Relaxed surfaces of La2Be2GeSi (Imm2)

Miller indices refer to the conventional cell with roughly a = 4.2 Å, b = 4.2 Å, c = 14.0 Å. A slab's termination, or an adsorbate's site, needn't be the most stable one. Unless it was free, the lattice is the bulk crystal's, which may come from another functional.

A (112) slab (8 Be, 4 Ge, 8 La and 4 Si atoms, net moment 4 μB), relaxed in r2SCAN with the first 12 atoms held:
24
Lattice="5.9382 0 0 -0.0108 7.625 0 0 0 24.7608" pbc="T T F"
Be 1.501 0.447 10.572
Be 2.98 4.219 10.555
La 4.47 1.51 11.021
La 0.011 5.303 11.013
Si 1.501 2.575 11.471
Ge 2.98 6.386 11.471
Be 0.022 3.063 13.289
Be 4.47 6.916 13.306
La 2.991 4.147 13.748
La 1.512 0.354 13.756
Si 4.481 1.419 14.206
Ge 0.022 5.23 14.206
Be 4.433 1.534 8.189
Be -0.001 5.316 8.185
La 1.489 2.653 8.288
La 2.969 6.457 8.284
Si 4.42 3.722 8.731
Ge 0.038 7.538 8.683
Be 2.947 1.948 15.962
Be 1.575 5.793 15.976
La 0.043 2.989 16.559
La 4.465 6.825 16.566
Si 1.568 0.329 16.758
Ge 2.966 4.14 16.793

A (110) slab (16 Be, 8 Ge, 16 La and 8 Si atoms, net moment 7.4 μB), relaxed in r2SCAN:
48
Lattice="5.9382 0 0 0 14.0464 0 0 0 27.5163" pbc="T T F"
La 1.438 10.582 7.897
Si 4.419 11.677 8.009
Be 4.368 9.497 8.275
La 0.024 0.012 9.206
La 2.958 6.992 9.279
Ge 0.034 8.17 9.256
Be 3.032 12.855 9.385
Ge 3.051 1.113 9.472
Be 5.88 5.964 9.701
La 1.481 3.491 10.698
Be 1.578 9.378 10.688
Be 4.407 2.341 10.823
Si 4.42 4.682 10.829
Si 1.481 11.697 10.766
La 4.46 10.535 10.91
Ge 0.017 1.158 12.224
Be 2.891 5.825 12.193
Ge 2.96 8.157 12.246
Be 0.02 12.858 12.239
La 0.001 7.042 12.332
La 2.989 13.993 12.318
Be 1.518 2.362 13.688
La 4.469 3.512 13.734
Si 1.482 4.656 13.698
Be 4.453 9.385 13.828
La 1.501 10.535 13.782
Si 4.489 11.679 13.818
La 0.031 0.019 15.185
La 2.982 6.97 15.198
Ge 3.01 1.134 15.271
Be 0.013 5.835 15.278
Ge 0.015 8.181 15.292
Be 3.08 12.848 15.323
La 1.51 3.512 16.607
Si 4.489 4.674 16.75
Be 1.563 9.364 16.693
Si 1.551 11.705 16.687
Be 4.393 2.355 16.828
La 4.49 10.514 16.818
Be 0.091 12.988 17.816
Ge 2.919 8.136 18.045
Be 2.939 5.832 18.131
La 3.012 14.015 18.237
Ge 5.936 1.147 18.26
La 0.009 7.035 18.31
Be 1.603 2.473 19.241
Si 1.552 4.654 19.507
La 4.532 3.559 19.619

A (013) slab (8 Be, 4 Ge, 8 La and 4 Si atoms, net moment 3.4 μB), relaxed in r2SCAN with the first 9 atoms held:
24
Lattice="4.1913 0 0 2.0956 9.4414 0 0 0 27.3635" pbc="T T F"
Ge 2.096 6.161 11.71
Si 2.096 2.143 12.493
La 4.191 8.442 12.489
Be 4.191 1.282 13.267
La 4.191 4.408 13.285
Be 2.096 6.673 14.078
Ge 2.096 8.973 14.839
La 2.096 1.812 15.618
Si 2.096 4.954 15.622
Be 2.096 1.271 8.274
Ge 2.096 3.418 8.725
La 4.191 5.578 9.272
Si 4.191 8.761 9.342
Be 2.096 7.952 10.084
La 4.191 1.583 10.254
Be 2.096 3.878 10.987
La 4.191 7.242 16.393
Be 4.191 4.155 16.459
Be 4.191 0.073 17.217
Ge 4.191 2.346 17.96
La 2.096 4.648 18.725
Si 2.096 7.819 18.838
Be 4.191 6.921 19.224
La 2.096 0.589 19.375

A (101) slab (6 Be, 3 Ge, 6 La and 3 Si atoms, net moment 2.6 μB), relaxed in r2SCAN with the first 6 atoms held:
18
Lattice="4.2066 0 0 -2.1033 7.3292 0 0 0 26.6786" pbc="T T F"
La 2.103 2.177 11.836
Be 0 4.394 12.498
Ge 0 6.648 13.171
Be 0 0.471 13.514
Si 0 2.685 14.175
La 2.103 4.922 14.842
La 2.103 3.453 7.943
Be 0 5.632 8.683
Ge 2.103 0.578 9.055
Be 0 1.675 9.383
Si 0 3.889 10.166
La 2.103 6.181 10.807
La 2.103 0.947 15.861
Be 0 3.193 16.48
Ge 0 5.407 17.345
Be 2.103 6.614 17.587
Si 0 1.541 18.002
La 2.103 3.537 18.754
